Relaxed structures from a DFT study of the aqueous cleavage of the Ti-O bond of Ti(OH)2F-OTi(OH)3 (a cluster model of TiO2) by water; 3 further explicit waters, hydrolysis

They can include metastable forms and fragments. Learned potentials proposed many of the starting structures.

The reactants' complex (1 F, 13 H, 10 O and 2 Ti atoms, singlet), relaxed in B3LYP-D4 in a continuum of water:
26
pbc="F F F"
O -1.962 0.096 2.172
Ti -1.924 0.293 0.375
O -3.629 0.349 -0.271
O -1.043 1.854 -0.048
O -0.922 -1.048 -0.321
Ti 0.787 -1.547 -0.705
O 1.957 -0.182 -0.65
O 1.072 -2.307 0.997
F 1.38 -3.027 -1.618
O 1.377 1.634 1.276
O 0.603 -0.428 2.896
O 0.216 -0.972 -2.771
O -0.424 1.615 -2.738
H -1.089 -0.106 2.601
H -3.893 0.122 -1.177
H -0.173 1.966 0.407
H 1.859 0.538 0.031
H 1.902 -2.782 1.164
H 1.994 2.283 1.646
H 1.172 0.992 2
H 0.944 -0.681 3.767
H 0.813 -1.18 2.279
H 0.901 -1.112 -3.444
H -0.042 -0.006 -2.828
H -1.212 1.859 -3.247
H -0.665 1.778 -1.794

The products' complex (1 F, 13 H, 10 O and 2 Ti atoms, singlet), relaxed in B3LYP-D4 in a continuum of water:
26
pbc="F F F"
O -2.154 -1.324 0.174
Ti -0.868 -1.411 1.547
O -0.769 0.221 2.31
O -1.353 -2.604 2.828
O 0.685 -1.85 0.775
Ti -0.753 2.004 -0.966
O -2.353 1.246 -0.696
O 0.246 0.835 -1.918
F -0.944 3.569 -1.868
O 2.635 2.009 1.112
O -0.948 -1.502 -2.312
O 2.362 -0.181 -0.506
O 0.018 2.27 0.658
H -3.01 -1.772 0.271
H -0.501 1.013 1.775
H -1.03 -3.519 2.876
H -2.393 0.31 -0.356
H -0.159 -0.061 -2.137
H 2.724 1.216 0.53
H 1.353 -1.267 0.32
H -1.409 -1.55 -1.441
H 3.19 2.69 0.703
H 3.05 -0.572 -1.066
H -0.325 -2.245 -2.309
H 1.698 0.219 -1.121
H 1.008 2.258 0.817
